Relaxed point defects in CuSiGaSe4 (I-4)

Each is one defect in a periodic cell, named by the atoms that it adds and removes. Nearby atoms may have rearranged, and its site needn't be the most stable one. Unless it was free, the lattice is the bulk crystal's, which may come from another functional.

Si in place of one Se atom (Cu8Ga8Se31Si9, charge -2), relaxed in r2SCAN+rVV10:
56
Lattice="-10.8451 0 0 0 -10.8451 0 -5.4226 -5.4226 10.6243" pbc="T T T"
Cu -0.022 -10.83 0.028
Si -2.715 -8.156 0.009
Si -8.161 -8.082 0
Cu -5.449 -5.408 0.006
Cu -0.022 -5.429 0.018
Si -8.166 -2.725 0.005
Se -6.899 -9.488 1.318
Se -3.94 -6.736 1.344
Se -1.514 -9.499 1.367
Se -9.387 -6.757 1.352
Se -6.927 -4.091 1.378
Se -1.488 -4.066 1.358
Se -9.338 -1.296 1.374
Se -3.928 -1.316 1.353
Ga -5.441 -8.109 2.663
Ga -5.414 -2.703 2.714
Ga -10.881 -2.643 2.696
Ga -10.653 -8.358 2.843
Se -6.889 -11.999 3.908
Si -9.15 -9.79 3.906
Se -12.219 -6.654 3.898
Se -3.964 -4.245 3.944
Se -12.265 -12.042 3.996
Se -4.052 -9.616 3.961
Se -6.819 -6.617 3.975
Se -9.478 -4.183 3.953
Si -10.711 -10.756 5.213
Cu -13.545 -13.567 5.343
Cu -8.171 -13.517 5.341
Si -5.464 -10.83 5.311
Cu -8.156 -8.24 5.257
Cu -13.52 -8.126 5.324
Si -10.87 -5.454 5.278
Si -5.396 -5.416 5.298
Se -9.592 -6.823 6.618
Se -6.629 -4.017 6.642
Se -9.684 -12.252 6.72
Se -4.235 -12.237 6.655
Se -12.067 -9.479 6.678
Se -6.613 -9.455 6.732
Se -4.201 -6.812 6.674
Se -12.047 -4.063 6.686
Ga -8.166 -10.878 7.949
Ga -13.585 -10.809 7.944
Ga -8.165 -5.401 7.937
Ga -13.56 -5.428 7.987
Se -9.553 -14.742 9.233
Se -12.192 -12.321 9.24
Se -9.538 -9.335 9.248
Se -6.759 -6.895 9.247
Se -14.96 -14.762 9.259
Se -6.76 -12.341 9.273
Se -15.005 -9.345 9.252
Se -12.174 -6.935 9.273
Si -8.143 -8.122 10.612
Cu -10.836 -5.421 10.616

Si in place of one Se atom (Cu8Ga8Se31Si9, charge -1, atomic moments summing to 0.5 μB), loosely relaxed in r2SCAN+rVV10:
56
Lattice="-10.8451 0 0 0 -10.8451 0 -5.4226 -5.4226 10.6243" pbc="T T T"
Cu -5.441 -10.829 0.023
Cu -0.024 -10.832 0.01
Cu -5.448 -5.414 0.006
Si -8.138 -2.699 0.012
Se -3.946 -6.752 1.342
Se -9.389 -6.731 1.319
Se -1.509 -4.099 1.341
Se -6.947 -9.502 1.357
Se -1.527 -9.521 1.352
Se -6.928 -4.09 1.377
Se -9.369 -1.307 1.372
Se -3.938 -1.316 1.359
Ga -10.732 -8.287 2.722
Ga -5.437 -8.131 2.662
Ga -10.878 -2.709 2.669
Ga -5.437 -2.692 2.687
Se -12.226 -6.647 3.884
Se -9.46 -4.208 3.944
Se -12.252 -12.071 3.957
Se -6.862 -12.016 3.951
Si -9.269 -9.573 4.049
Se -4.04 -9.627 3.96
Se -6.803 -6.601 3.951
Se -4.007 -4.192 3.952
Si -10.757 -10.841 5.246
Cu -13.533 -13.565 5.345
Cu -8.163 -13.539 5.338
Si -5.432 -10.837 5.329
Cu -8.022 -8.175 5.323
Cu -13.525 -8.116 5.308
Si -10.857 -5.466 5.268
Si -5.399 -5.407 5.304
Se -12.054 -9.479 6.641
Se -9.591 -6.841 6.623
Se -9.669 -12.28 6.728
Se -4.21 -12.243 6.672
Se -4.198 -6.812 6.662
Se -12.038 -4.072 6.669
Se -6.636 -4.029 6.659
Se -6.571 -9.467 6.767
Ga -13.555 -10.818 7.95
Ga -8.16 -5.417 7.949
Ga -8.164 -10.873 7.958
Ga -13.558 -5.426 7.976
Se -14.962 -14.767 9.248
Se -9.563 -14.767 9.247
Se -12.176 -12.338 9.247
Se -9.552 -9.34 9.245
Se -6.759 -12.349 9.262
Se -14.956 -9.312 9.255
Se -12.16 -6.92 9.273
Se -6.762 -6.912 9.255
Si -8.146 -13.577 10.617
Si -13.587 -13.518 10.617
Cu -5.442 -10.827 10.601
Si -8.157 -8.131 10.613

Si in place of one Cu atom (Cu7Ga8Se32Si9, charge +3), relaxed in r2SCAN+rVV10:
56
Lattice="-10.8451 0 0 0 -10.8451 0 -5.4226 -5.4226 10.6243" pbc="T T T"
Si -10.848 -10.843 0.012
Cu -5.415 -10.842 0.028
Cu -5.423 -5.423 0.023
Si -8.11 -8.105 0.096
Si -2.733 -2.748 0.091
Se -1.423 -9.539 1.337
Se -9.42 -1.305 1.329
Se -6.924 -9.555 1.389
Se -3.885 -6.783 1.363
Se -9.353 -6.706 1.376
Se -6.954 -4.064 1.366
Se -1.479 -4.143 1.371
Se -3.91 -1.298 1.382
Ga -5.432 -8.141 2.687
Ga -5.409 -2.706 2.686
Ga -10.714 -8.101 2.788
Ga -10.977 -2.747 2.788
Se -6.825 -12.048 3.939
Se -4.016 -9.633 3.948
Se -12.246 -6.652 3.939
Se -6.846 -6.607 3.906
Se -4.001 -4.236 3.914
Se -12.299 -12 3.973
Se -9.393 -9.685 3.985
Se -9.445 -4.188 3.954
Cu -8.14 -13.528 5.333
Si -10.845 -10.846 5.349
Si -5.422 -10.844 5.308
Cu -13.536 -8.159 5.329
Cu -8.108 -8.118 5.314
Si -10.846 -5.423 5.307
Si -5.421 -5.425 5.261
Cu -2.736 -2.72 5.311
Se -4.255 -6.867 6.633
Se -6.581 -3.982 6.633
Se -9.65 -12.253 6.705
Se -4.208 -12.241 6.674
Se -12.03 -9.436 6.706
Se -6.632 -9.447 6.674
Se -9.605 -6.81 6.672
Se -12.085 -4.034 6.668
Ga -13.524 -5.558 7.844
Ga -8.17 -5.283 7.843
Ga -13.56 -10.841 7.944
Ga -8.133 -10.843 7.944
Se -9.586 -14.762 9.229
Se -6.718 -12.348 9.23
Se -14.981 -9.332 9.222
Se -12.116 -6.913 9.245
Se -14.99 -14.85 9.279
Se -12.203 -12.382 9.263
Se -9.497 -9.3 9.254
Se -6.712 -6.831 9.279
Si -8.177 -13.524 10.513
Si -13.517 -8.167 10.516
Cu -5.415 -10.85 10.609

One interstitial Cu atom (Cu17Ga16Se64Si16, charge +1), relaxed in r2SCAN+rVV10:
113
Lattice="0 -10.8451 -10.6243 -10.8451 0 -10.6243 10.8451 0 -10.6243" pbc="T T T"
Se 1.401 -9.633 -27.937
Si 0.012 -10.823 -26.554
Cu 2.709 -8.132 -26.555
Se 4.209 -9.451 -25.203
Se -1.214 -9.439 -25.2
Se 1.212 -6.813 -25.203
Ga -2.701 -10.837 -23.9
Ga 2.715 -5.435 -23.902
Se -4.102 -9.338 -22.61
Se 1.311 -9.342 -22.613
Se 6.733 -9.349 -22.61
Se -1.302 -6.917 -22.623
Se 4.126 -6.927 -22.62
Se 1.333 -3.911 -22.63
Si -2.679 -8.146 -21.279
Si 2.736 -8.149 -21.268
Cu 0.079 -5.467 -21.287
Cu -5.419 -10.844 -21.238
Cu -0.004 -10.842 -21.234
Si 8.133 -8.139 -21.249
Cu 5.426 -5.42 -21.236
Se -4.05 -6.792 -19.98
Se -1.377 -4.056 -19.979
Se -6.939 -9.54 -19.898
Se -1.514 -9.526 -19.878
Se 3.927 -9.527 -19.881
Se 9.344 -9.526 -19.884
Se 1.528 -6.756 -19.89
Se 6.927 -6.741 -19.89
Se 3.919 -4.107 -19.888
Se 1.512 -1.301 -19.897
Ga 0.062 -8.19 -18.632
Ga 5.431 -8.132 -18.591
Cu -2.716 -5.424 -18.582
Ga 0.046 -2.66 -18.55
Ga 5.425 -2.719 -18.59
Ga -5.472 -8.188 -18.55
Se -4.034 -9.663 -17.303
Se 1.425 -9.658 -17.292
Se 6.826 -9.642 -17.303
Se -6.825 -6.619 -17.312
Se 4.024 -6.636 -17.305
Se 9.443 -6.626 -17.302
Se 1.4 -4.231 -17.316
Se 6.823 -4.222 -17.306
Se -1.391 -1.186 -17.3
Se 4.022 -1.216 -17.307
Se -1.336 -6.767 -17.211
Se -4.089 -4.081 -17.211
Si 5.419 -10.831 -15.938
Cu -2.755 -8.216 -15.874
Cu 2.713 -8.129 -15.921
Cu 8.129 -8.127 -15.928
Si -5.443 -5.451 -15.911
Si 0.016 -5.396 -15.912
Si 5.419 -5.423 -15.945
Cu -8.141 -2.716 -15.921
Cu 2.704 -2.713 -15.931
Cu 8.132 -2.717 -15.929
Cu -2.673 -2.629 -15.872
Si 5.407 -0.021 -15.927
Se -1.201 -9.478 -14.556
Se 4.209 -9.446 -14.57
Se -4.202 -6.82 -14.575
Se 1.207 -6.81 -14.576
Se 6.627 -6.814 -14.576
Se -6.635 -4.037 -14.576
Se -1.226 -4.026 -14.576
Se 4.205 -4.031 -14.582
Se 9.637 -4.029 -14.578
Se -4.226 -1.368 -14.553
Se 1.206 -1.392 -14.579
Se 6.631 -1.407 -14.575
Ga -2.713 -5.424 -13.254
Ga 2.705 -5.414 -13.281
Ga 8.134 -5.423 -13.301
Ga -8.134 0 -13.275
Ga 2.709 -0.001 -13.281
Ga 8.12 -0.011 -13.277
Se 1.302 -9.348 -11.991
Se -1.313 -6.934 -11.992
Se 4.089 -6.939 -12.012
Se -4.112 -3.915 -11.99
Se 1.299 -3.923 -11.993
Se 6.725 -3.933 -11.995
Se -6.727 -1.501 -11.992
Se -1.312 -1.501 -11.988
Se 4.11 -1.506 -11.993
Se 9.523 -1.512 -11.988
Cu 5.341 -5.381 -10.666
Si 8.1 -2.7 -10.654
Si 2.694 -8.134 -10.63
Cu -0.01 -5.424 -10.612
Si -8.122 -2.709 -10.627
Si -2.714 -2.707 -10.623
Si 2.686 -2.695 -10.643
Cu 5.421 -0.004 -10.609
Cu 10.835 -0.001 -10.614
Se 1.498 -6.738 -9.265
Se -1.509 -4.104 -9.264
Se 3.892 -4.09 -9.267
Se -3.926 -1.318 -9.261
Se 1.493 -1.317 -9.257
Se 6.933 -1.32 -9.254
Ga -0.006 -8.127 -7.966
Ga -0.009 -2.716 -7.967
Ga 5.358 -2.658 -8.008
Se 1.399 -4.214 -6.682
Se -1.401 -1.208 -6.676
Se 3.997 -1.192 -6.664
Si 0.001 -5.422 -5.32
Si 0.003 -0.015 -5.314
Se 1.212 -1.398 -3.944

Si in place of one Ga atom (Cu16Ga15Se64Si17, charge +1), relaxed in r2SCAN+rVV10:
112
Lattice="0 -10.8451 -10.6243 -10.8451 0 -10.6243 10.8451 0 -10.6243" pbc="T T T"
Cu 0.018 -10.835 -31.839
Se 1.337 -9.57 -27.981
Cu -2.708 -8.152 -26.577
Se -1.22 -9.448 -25.201
Se 4.19 -9.44 -25.226
Se 1.214 -6.816 -25.198
Ga 2.704 -10.825 -23.901
Ga -2.705 -5.439 -23.899
Se 6.763 -9.357 -22.561
Se -4.115 -9.336 -22.611
Se 1.304 -9.337 -22.612
Se -1.304 -6.931 -22.614
Se 4.117 -6.934 -22.615
Se 1.31 -3.924 -22.62
Si -2.707 -8.136 -21.25
Si 2.705 -8.127 -21.251
Cu -0.005 -10.842 -21.236
Si -8.126 -8.183 -21.245
Cu -5.406 -5.409 -21.233
Cu 0.001 -5.422 -21.236
Cu 5.413 -5.42 -21.235
Se -6.918 -9.539 -19.867
Se -1.501 -9.524 -19.884
Se 3.912 -9.521 -19.889
Se -3.917 -6.741 -19.891
Se 1.499 -6.739 -19.885
Se 6.913 -6.724 -19.867
Se -1.505 -4.107 -19.892
Se 3.915 -4.102 -19.886
Se 1.502 -1.332 -19.879
Se 9.407 -9.471 -19.836
Ga -5.399 -8.134 -18.586
Ga -0.001 -8.132 -18.588
Ga 5.399 -8.133 -18.585
Ga -5.424 -2.71 -18.578
Ga 0 -2.732 -18.591
Se 9.51 -6.7 -17.354
Se -4.014 -9.642 -17.297
Se 1.401 -9.638 -17.306
Se 6.809 -9.641 -17.316
Se -6.807 -6.629 -17.312
Se -1.401 -6.63 -17.302
Se 4.015 -6.626 -17.295
Se -4.023 -4.218 -17.303
Se 1.399 -4.223 -17.3
Se 6.816 -4.204 -17.296
Se -1.414 -1.217 -17.318
Se 4.029 -1.219 -17.293
Cu -8.142 -8.109 -15.951
Si -5.423 -10.841 -15.941
Si 0.004 -10.839 -15.94
Si 5.416 -10.843 -15.935
Cu -2.712 -8.128 -15.922
Cu 2.707 -8.136 -15.923
Si -10.793 -5.411 -15.944
Si -5.417 -5.421 -15.935
Si -0.006 -5.425 -15.94
Si 5.421 -5.423 -15.941
Cu -8.135 -2.703 -15.925
Cu -2.716 -2.716 -15.925
Cu 2.718 -2.729 -15.925
Cu 8.12 -2.689 -15.925
Si -0.054 -0.007 -15.944
Se -1.207 -9.445 -14.575
Se 4.208 -9.448 -14.57
Se -4.21 -6.813 -14.568
Se 1.203 -6.819 -14.575
Se 6.652 -6.821 -14.599
Se 4.204 -4.051 -14.561
Se 9.618 -4.057 -14.624
Se -6.635 -4.026 -14.582
Se -1.206 -4.023 -14.577
Se -4.214 -1.392 -14.581
Se 1.223 -1.361 -14.621
Se 6.634 -1.368 -14.559
Ga -2.691 -10.837 -13.274
Ga -8.115 -5.417 -13.267
Ga -2.72 -5.4 -13.286
Ga 2.688 -5.43 -13.273
Ga -8.126 -0.018 -13.288
Ga -2.73 -0.006 -13.267
Se 1.313 -9.347 -11.991
Se -1.313 -6.922 -11.995
Se -4.115 -3.918 -11.98
Se 1.3 -3.94 -11.961
Se 6.751 -3.919 -12.002
Se -6.73 -1.504 -11.984
Se -1.308 -1.5 -11.999
Se 4.093 -1.505 -12.007
Se 9.544 -1.486 -11.966
Se 4.083 -6.913 -11.942
Si -2.722 -8.08 -10.62
Cu -0.029 -5.429 -10.591
Si -8.135 -2.717 -10.634
Si -2.71 -2.703 -10.633
Si 2.709 -2.711 -10.626
Si 8.134 -2.709 -10.625
Cu -5.418 0.001 -10.61
Cu 5.398 -0.01 -10.608
Se -1.506 -4.086 -9.251
Se 3.928 -4.098 -9.268
Se -3.918 -1.317 -9.263
Se 1.503 -1.312 -9.269
Se 6.913 -1.32 -9.27
Se 1.437 -6.79 -9.214
Si 0.002 -8.132 -7.975
Ga -5.424 -2.711 -7.979
Ga -0.001 -2.688 -7.968
Se 1.416 -4.208 -6.699
Se -1.399 -1.202 -6.673
Se 4.021 -1.204 -6.676
Se 1.203 -1.394 -3.951

One Cu vacancy (Cu15Ga16Se64Si16, charge -1), relaxed in r2SCAN+rVV10:
111
Lattice="0 -10.8451 -10.6243 -10.8451 0 -10.6243 10.8451 0 -10.6243" pbc="T T T"
Se 1.388 -9.624 -27.941
Si 0 -10.844 -26.589
Cu 2.704 -8.135 -26.555
Se -1.211 -9.457 -25.213
Se 4.206 -9.455 -25.205
Se 1.216 -6.806 -25.2
Ga -2.709 -10.843 -23.909
Ga 2.706 -5.417 -23.884
Ga -8.145 -10.81 -23.85
Se -4.104 -9.347 -22.609
Se 1.317 -9.346 -22.612
Se 6.737 -9.334 -22.61
Se -1.314 -6.925 -22.622
Se 4.112 -6.935 -22.617
Se 1.321 -3.923 -22.601
Si -2.709 -8.128 -21.252
Cu 5.424 -10.84 -21.237
Si 8.146 -8.155 -21.218
Si 2.715 -8.135 -21.248
Cu -5.425 -5.422 -21.226
Cu -0.008 -5.418 -21.235
Cu 5.421 -5.421 -21.244
Si 2.702 -2.691 -21.219
Se 9.398 -9.542 -19.969
Se 1.451 -1.305 -19.967
Se -6.92 -9.513 -19.896
Se -1.5 -9.521 -19.887
Se 3.923 -9.523 -19.88
Se -3.916 -6.739 -19.883
Se 1.494 -6.748 -19.89
Se 6.913 -6.735 -19.893
Se -1.514 -4.103 -19.885
Se 3.932 -4.108 -19.89
Ga -5.427 -8.138 -18.602
Ga 0.001 -8.137 -18.58
Ga 5.439 -8.136 -18.59
Ga 0.032 -2.694 -18.644
Ga 5.408 -2.711 -18.589
Se 6.831 -9.655 -17.316
Se -4.03 -9.633 -17.301
Se 1.395 -9.64 -17.291
Se -6.814 -6.634 -17.298
Se -1.398 -6.639 -17.291
Se 4.032 -6.644 -17.296
Se 9.454 -6.632 -17.31
Se -4.029 -4.214 -17.302
Se 1.396 -4.216 -17.313
Se 6.818 -4.204 -17.3
Se -1.385 -1.224 -17.314
Se 4.017 -1.194 -17.312
Si 5.422 -10.838 -15.938
Cu -2.714 -8.139 -15.915
Cu 2.707 -8.133 -15.914
Cu 8.135 -8.138 -15.942
Si -5.423 -5.422 -15.935
Si 0.005 -5.418 -15.943
Si 5.424 -5.421 -15.943
Cu -8.135 -2.704 -15.914
Cu -2.707 -2.71 -15.932
Cu 2.707 -2.707 -15.94
Cu 8.134 -2.71 -15.914
Si 5.423 -0.005 -15.938
Se -1.228 -9.467 -14.561
Se 4.214 -9.453 -14.571
Se -4.211 -6.809 -14.57
Se 1.197 -6.817 -14.568
Se 6.646 -6.809 -14.588
Se -6.636 -4.034 -14.571
Se -1.218 -4.038 -14.578
Se 4.198 -4.036 -14.588
Se 9.646 -4.024 -14.568
Se -4.207 -1.389 -14.581
Se 1.209 -1.386 -14.587
Se 6.63 -1.389 -14.571
Ga -2.707 -5.428 -13.26
Ga 2.712 -5.435 -13.278
Ga 8.132 -5.411 -13.281
Ga 2.709 -0.003 -13.284
Ga 8.145 -0.035 -13.225
Se -1.32 -6.925 -11.98
Se 4.127 -6.908 -11.991
Se -4.111 -3.913 -11.989
Se 1.315 -3.922 -11.993
Se 6.722 -3.94 -11.986
Se -6.735 -1.513 -11.989
Se -1.314 -1.501 -11.991
Se 4.106 -1.502 -11.988
Se 1.317 -9.373 -11.915
Se 9.53 -1.472 -11.917
Si 2.704 -8.131 -10.658
Si 8.142 -2.71 -10.656
Cu 0.003 -5.427 -10.61
Si -2.715 -2.707 -10.625
Si 2.709 -2.715 -10.628
Cu -5.427 -0.004 -10.611
Cu -0.002 0.001 -10.611
Se 1.513 -6.739 -9.262
Se -1.496 -4.095 -9.265
Se 3.913 -4.103 -9.258
Se -3.924 -1.321 -9.257
Se 1.497 -1.323 -9.263
Se 6.917 -1.33 -9.273
Ga -0.03 -8.151 -8.021
Ga -0.001 -2.71 -7.956
Ga 5.426 -2.708 -7.977
Se 1.401 -4.209 -6.67
Se -1.393 -1.209 -6.663
Se 4.032 -1.215 -6.673
Si -0.004 -5.424 -5.317
Si 0 0 -5.289
Se 1.225 -1.377 -3.934

Ga in place of one Si atom (Cu16Ga17Se64Si15, charge -1), relaxed in r2SCAN+rVV10:
112
Lattice="0 -10.8451 -10.6243 -10.8451 0 -10.6243 10.8451 0 -10.6243" pbc="T T T"
Se 1.473 -9.61 -27.992
Si 5.412 -10.841 -26.56
Cu 2.707 -8.141 -26.559
Cu -2.703 -8.133 -26.541
Se 4.205 -9.462 -25.195
Se 1.213 -6.815 -25.205
Se -1.243 -9.386 -25.135
Ga -8.128 -10.842 -23.895
Ga -2.7 -10.794 -23.921
Ga -2.716 -5.432 -23.901
Ga 2.707 -5.425 -23.909
Se -4.126 -9.347 -22.587
Se 1.329 -9.349 -22.622
Se 6.74 -9.337 -22.607
Se -1.322 -6.922 -22.602
Se 4.107 -6.923 -22.615
Se 1.312 -3.927 -22.616
Cu -0.003 -10.844 -21.253
Si 2.712 -8.145 -21.257
Cu 5.428 -10.834 -21.232
Si -2.724 -8.132 -21.249
Cu -5.427 -5.422 -21.239
Cu 0.004 -5.428 -21.243
Cu 5.418 -5.421 -21.235
Si 2.697 -2.711 -21.245
Cu -0.004 0.001 -21.224
Se -6.92 -9.514 -19.903
Se -1.497 -9.522 -19.892
Se 3.929 -9.522 -19.882
Se 9.353 -9.507 -19.877
Se -3.925 -6.735 -19.881
Se 1.504 -6.745 -19.894
Se 6.918 -6.743 -19.888
Se -1.502 -4.117 -19.911
Se 3.923 -4.097 -19.885
Se 1.489 -1.335 -19.88
Ga -10.789 -8.146 -18.566
Ga -5.432 -8.13 -18.594
Ga -0.004 -8.127 -18.597
Ga 5.426 -8.135 -18.578
Ga -5.416 -2.714 -18.593
Ga -0.056 -2.7 -18.567
Ga 5.417 -2.71 -18.577
Se -1.473 -1.239 -17.365
Se -4.036 -9.638 -17.308
Se 1.392 -9.634 -17.304
Se 6.826 -9.637 -17.298
Se -6.821 -6.631 -17.296
Se -1.401 -6.636 -17.297
Se 4.027 -6.628 -17.297
Se 9.457 -6.637 -17.31
Se -4.025 -4.217 -17.299
Se 1.387 -4.211 -17.31
Se 6.819 -4.22 -17.299
Se 4.017 -1.211 -17.295
Si -5.424 -5.421 -15.95
Cu -2.722 -8.137 -15.926
Cu 2.705 -8.127 -15.925
Si 0.002 -5.415 -15.944
Si 5.421 -5.422 -15.926
Si 10.839 -5.431 -15.943
Cu -8.131 -2.705 -15.925
Cu -2.715 -2.703 -15.936
Cu 2.697 -2.709 -15.916
Cu 8.134 -2.717 -15.924
Si -5.415 -0.004 -15.936
Ga -0.001 0 -15.941
Se -1.218 -9.458 -14.577
Se 4.206 -9.452 -14.582
Se -4.216 -6.809 -14.578
Se 1.209 -6.804 -14.571
Se 6.633 -6.815 -14.582
Se -6.636 -4.034 -14.58
Se -1.217 -4.027 -14.583
Se 4.209 -4.028 -14.583
Se 9.632 -4.039 -14.573
Se -4.208 -1.379 -14.567
Se 6.635 -1.391 -14.579
Se 1.239 -1.458 -14.508
Ga -2.71 -5.419 -13.285
Ga 2.714 -5.413 -13.277
Ga 2.7 -0.051 -13.299
Ga 8.126 -0.003 -13.272
Se 1.313 -9.348 -11.985
Se -1.314 -6.921 -11.995
Se 4.113 -6.926 -12.003
Se -4.11 -3.925 -11.988
Se 1.322 -3.926 -11.974
Se 6.73 -3.922 -12
Se -6.74 -1.512 -11.986
Se -1.328 -1.499 -11.999
Se 4.125 -1.5 -11.967
Se 9.529 -1.5 -11.988
Si -2.7 -8.132 -10.619
Si 2.711 -8.122 -10.633
Cu -0.012 -5.415 -10.618
Si -2.715 -2.7 -10.635
Si 2.721 -2.71 -10.625
Si 8.131 -2.723 -10.632
Cu -5.434 -0.009 -10.607
Se 1.497 -6.726 -9.29
Se -1.508 -4.096 -9.267
Se 3.921 -4.106 -9.255
Se -3.932 -1.322 -9.261
Se 1.492 -1.32 -9.27
Se 6.915 -1.329 -9.28
Ga 0.002 -2.717 -7.971
Se 1.399 -4.212 -6.674
Se -1.394 -1.214 -6.677
Se 4.033 -1.209 -6.682
Si -0.002 0 -5.315
Se 1.214 -1.384 -3.949
